Relaxed structures: Pnma TiSi(001) on Cmce LaOS(111)

5 cells of TiSi(001) on 2 of LaOS(111), with [1-10] along [1-10]; the film is strained by +3.1% and −4.6% in the plane and +0.3% along its normal. The learned potential PET-MAD placed the film on the substrate, for up to three pairs of terminations. DFT then relaxed up to 6 Å on each side of the interface, with the rest of the substrate held and the rest of the film rigid, and the same atoms of each slab alone.

The interface (40 La, 40 O, 40 S, 50 Si and 50 Ti atoms), relaxed in r2SCAN+rVV10:
220
Lattice="7.23 0 0 2.3704 16.0384 0 0 0 46.08" pbc="T T F"
S 1.037 0.34 6.844
S 5.837 8.359 6.844
La 5.532 1.607 7.434
La 4.297 5.776 7.425
La 3.102 9.626 7.434
La 9.097 13.796 7.425
O 4.105 3.44 7.6
O 8.905 11.459 7.6
O 2.695 7.398 7.656
O 7.495 15.417 7.656
S 7.553 3.397 8.578
S 6.945 5.409 8.589
S 5.123 11.416 8.578
S 4.515 13.428 8.589
S 1.121 0.362 8.941
S 5.922 8.381 8.941
O 4.75 1.434 9.593
O 3.561 5.484 9.556
O 2.32 9.453 9.593
O 8.361 13.503 9.556
La 3.115 3.155 9.759
La 1.873 7.133 9.844
La 7.915 11.174 9.759
La 6.673 15.152 9.844
La 6.471 1.983 11.165
La 5.272 5.967 11.171
La 4.042 10.002 11.165
La 2.842 13.986 11.171
O 4.768 3.666 11.462
S 0.865 4.639 11.473
O 3.605 7.647 11.511
O 2.338 11.685 11.462
S 5.665 12.659 11.473
O 8.405 15.666 11.511
S 2.067 1.731 12.476
S 7.474 7.747 12.474
S 6.868 9.75 12.476
S 5.044 15.766 12.474
O 5.972 1.843 13.452
S 1.459 4.831 13.473
O 4.784 5.812 13.495
O 3.542 9.862 13.452
S 6.259 12.85 13.473
O 2.354 13.832 13.495
La 4.306 3.502 13.829
La 3.091 7.512 13.829
La 1.876 11.522 13.829
La 7.891 15.531 13.829
La 0.435 2.33 15.114
La 6.45 6.339 15.114
La 5.235 10.349 15.114
La 4.02 14.359 15.114
O 7.187 0.02 15.448
O 4.757 8.039 15.448
S 3.282 1.001 15.471
O 5.999 3.99 15.492
S 8.082 9.021 15.471
O 3.569 12.009 15.492
S 2.674 4.101 16.467
S 2.067 6.105 16.47
S 7.474 12.121 16.467
S 6.868 14.124 16.47
O 5.972 6.217 17.445
O 3.542 14.236 17.445
S 3.888 1.186 17.466
O 7.214 2.167 17.488
S 1.459 9.205 17.466
O 4.784 10.186 17.488
La 5.521 3.867 17.822
La 4.306 7.877 17.822
La 3.091 11.886 17.822
La 9.106 15.896 17.822
La 1.65 2.694 19.107
La 7.665 6.704 19.107
La 6.45 10.713 19.107
La 5.235 14.723 19.107
O 7.187 4.394 19.441
O 4.757 12.413 19.441
O 1.198 0.345 19.485
S 3.282 5.375 19.464
O 5.999 8.364 19.485
S 8.083 13.395 19.464
S 5.103 0.456 20.46
S 4.497 2.46 20.462
S 2.674 8.476 20.46
S 2.067 10.479 20.462
O 1.238 2.595 21.413
O 6.008 10.6 21.384
S 3.91 5.55 21.495
O 7.336 6.524 21.505
S 8.649 13.559 21.518
O 4.749 14.576 21.57
La 0.666 0.307 21.705
La 6.707 4.24 21.795
La 5.508 8.156 21.775
La 4.283 12.182 21.819
La 7.622 11.021 22.998
La 2.933 3.08 23.095
La 1.671 6.976 23.297
La 6.279 15.121 23.289
O 7.273 8.77 23.43
O 2.248 0.87 23.463
O 1.138 4.554 23.519
O 5.971 12.623 23.532
S 5.939 1.651 23.724
S 3.938 9.737 23.781
S 5.044 5.839 24.025
S 2.395 12.346 24.645
O 4.942 14.699 25.128
La 0.807 0.132 25.265
O 7.774 6.685 25.317
La 6.126 8.279 25.382
La 7.303 4.482 25.572
S 8.509 13.887 25.611
La 5.054 12.514 25.66
S 2.966 4.234 26.072
O 6.608 10.791 26.299
O 0.826 1.989 26.584
S 3.518 8.621 27.097
S 7.58 15.963 27.322
Ti 7.073 10.876 28.039
Ti 8.876 14.117 28.125
Ti 1.322 1.565 28.243
Ti 3.245 4.543 28.248
Si 2.28 11.683 28.248
Si 4.033 15 28.271
Si 5.632 5.342 28.377
Si 7.574 8.455 28.38
Si 3.816 2.137 28.469
Ti 5.122 7.803 28.485
Si 6.338 0.622 29.258
Ti 2.451 9.435 29.35
Si 6.748 13.25 29.271
Si 1.018 3.795 29.401
Si 2.884 6.89 29.361
Si 4.905 10.215 29.364
Ti 6.164 15.785 29.356
Ti 4.232 12.709 29.466
Ti 5.79 3.128 29.576
Ti 7.649 6.276 29.555
Si 8.171 14.676 30.71
Ti 4.893 5.787 30.841
Si 4.323 8.297 30.845
Ti 6.799 8.958 30.841
Si 6.309 11.472 30.809
Ti 8.764 12.191 30.784
Ti 3.376 15.41 30.771
Si 0.527 1.885 30.858
Ti 2.972 2.58 30.855
Si 2.446 5.071 30.857
Si 3.171 0.239 31.882
Ti 5.631 0.94 31.916
Si 1.743 9.87 31.87
Si 3.628 13.106 31.92
Ti 6.095 13.771 31.935
Si 5.101 3.47 31.967
Ti 7.567 4.173 31.987
Si 7.013 6.678 31.962
Ti 2.239 7.351 31.986
Ti 4.202 10.601 31.97
Ti 8.863 14.293 33.236
Ti 1.212 1.457 33.298
Si 3.667 2.151 33.346
Ti 3.127 4.658 33.304
Si 5.587 5.359 33.346
Ti 5.041 7.88 33.288
Si 7.507 8.566 33.346
Ti 6.968 11.084 33.274
Si 2.197 11.774 33.346
Si 4.117 14.982 33.346
Si 6.321 0.547 34.432
Si 1.011 3.755 34.432
Si 2.931 6.963 34.432
Si 4.852 10.17 34.432
Si 6.772 13.378 34.432
Ti 5.783 3.05 34.488
Ti 7.703 6.258 34.488
Ti 2.393 9.466 34.488
Ti 4.314 12.673 34.488
Ti 6.234 15.881 34.488
Si 0.526 1.864 35.823
Ti 2.981 2.565 35.793
Si 2.446 5.072 35.823
Ti 4.901 5.773 35.793
Si 4.366 8.28 35.823
Ti 6.822 8.98 35.793
Si 6.286 11.488 35.823
Ti 8.742 12.188 35.793
Si 8.206 14.695 35.823
Ti 3.432 15.396 35.793
Si 3.167 0.268 36.926
Ti 5.626 0.969 36.945
Si 5.087 3.476 36.926
Ti 7.546 4.177 36.945
Si 7.007 6.684 36.926
Ti 2.237 7.385 36.945
Si 1.697 9.891 36.926
Ti 4.157 10.592 36.945
Si 3.617 13.099 36.926
Ti 6.077 13.8 36.945
Ti 1.185 1.467 38.253
Ti 3.105 4.675 38.253
Ti 5.025 7.883 38.253
Ti 6.945 11.09 38.253
Ti 8.865 14.298 38.253
Si 3.638 2.165 38.463
Si 5.558 5.373 38.463
Si 7.478 8.581 38.463
Si 2.168 11.788 38.463
Si 4.088 14.996 38.463
Ti 5.927 2.965 39.325
Ti 7.847 6.173 39.325
Ti 2.537 9.381 39.325
Ti 4.457 12.589 39.325
Ti 6.377 15.796 39.325
Si 6.373 0.516 39.416
Si 1.063 3.723 39.416
Si 2.983 6.931 39.416
Si 4.903 10.139 39.416
Si 6.823 13.347 39.416

The strained slab of Pnma TiSi(001) alone (50 Si and 50 Ti atoms), relaxed in r2SCAN+rVV10:
100
Lattice="7.23 0 0 2.3704 16.0384 0 0 0 25.6" pbc="T T F"
Si 3.847 2.174 7.224
Si 5.766 5.382 7.224
Si 7.686 8.59 7.224
Si 2.377 11.797 7.224
Si 4.296 15.006 7.224
Ti 1.485 1.413 7.309
Ti 3.405 4.619 7.309
Ti 5.325 7.828 7.308
Ti 7.245 11.035 7.309
Ti 9.165 14.243 7.308
Si 6.448 0.597 8.17
Si 1.138 3.804 8.171
Si 3.058 7.011 8.171
Si 4.978 10.22 8.17
Si 6.899 13.427 8.171
Ti 5.873 3.131 8.424
Ti 7.793 6.338 8.424
Ti 2.483 9.546 8.424
Ti 4.403 12.754 8.424
Ti 6.323 15.961 8.424
Si 0.641 1.919 9.72
Ti 3.106 2.613 9.723
Si 2.562 5.127 9.72
Ti 5.026 5.821 9.723
Si 4.482 8.335 9.72
Ti 6.946 9.028 9.723
Si 6.402 11.542 9.72
Ti 8.866 12.236 9.723
Si 8.322 14.75 9.72
Ti 3.556 15.444 9.723
Si 3.31 0.308 10.853
Ti 5.771 1.003 10.855
Si 5.23 3.516 10.853
Ti 7.691 4.21 10.856
Si 7.15 6.724 10.853
Ti 2.381 7.418 10.856
Si 1.84 9.931 10.853
Ti 4.301 10.626 10.856
Si 3.76 13.139 10.853
Ti 6.222 13.833 10.856
Ti 1.327 1.51 12.188
Ti 3.247 4.718 12.188
Ti 5.167 7.925 12.188
Ti 7.088 11.133 12.188
Ti 9.008 14.341 12.188
Si 3.793 2.202 12.256
Si 5.713 5.41 12.256
Si 7.633 8.617 12.256
Si 2.323 11.825 12.256
Si 4.243 15.033 12.256
Si 6.448 0.598 13.341
Si 1.138 3.806 13.341
Si 3.058 7.013 13.341
Si 4.978 10.221 13.341
Si 6.898 13.429 13.341
Ti 5.91 3.101 13.397
Ti 7.83 6.309 13.397
Ti 2.52 9.517 13.397
Ti 4.44 12.724 13.397
Ti 6.36 15.932 13.397
Si 0.652 1.915 14.732
Ti 3.108 2.616 14.702
Si 2.572 5.123 14.732
Ti 5.028 5.824 14.702
Si 4.493 8.331 14.732
Ti 6.948 9.031 14.702
Si 6.413 11.539 14.732
Ti 8.868 12.239 14.702
Si 8.333 14.746 14.732
Ti 3.558 15.447 14.702
Si 3.293 0.319 15.836
Si 5.213 3.527 15.836
Si 7.133 6.735 15.836
Si 1.823 9.942 15.836
Si 3.744 13.15 15.836
Ti 5.753 1.02 15.855
Ti 7.673 4.228 15.855
Ti 2.363 7.436 15.855
Ti 4.283 10.643 15.855
Ti 6.203 13.851 15.855
Ti 1.311 1.518 17.162
Ti 3.231 4.726 17.162
Ti 5.151 7.934 17.162
Ti 7.071 11.141 17.162
Ti 8.991 14.349 17.162
Si 3.764 2.216 17.372
Si 5.684 5.424 17.372
Si 7.605 8.632 17.372
Si 2.295 11.839 17.372
Si 4.215 15.047 17.372
Ti 6.053 3.016 18.234
Ti 7.973 6.224 18.234
Ti 2.663 9.432 18.234
Ti 4.583 12.639 18.234
Ti 6.503 15.847 18.234
Si 6.499 0.567 18.326
Si 1.19 3.774 18.326
Si 3.11 6.982 18.326
Si 5.03 10.19 18.326
Si 6.95 13.398 18.326
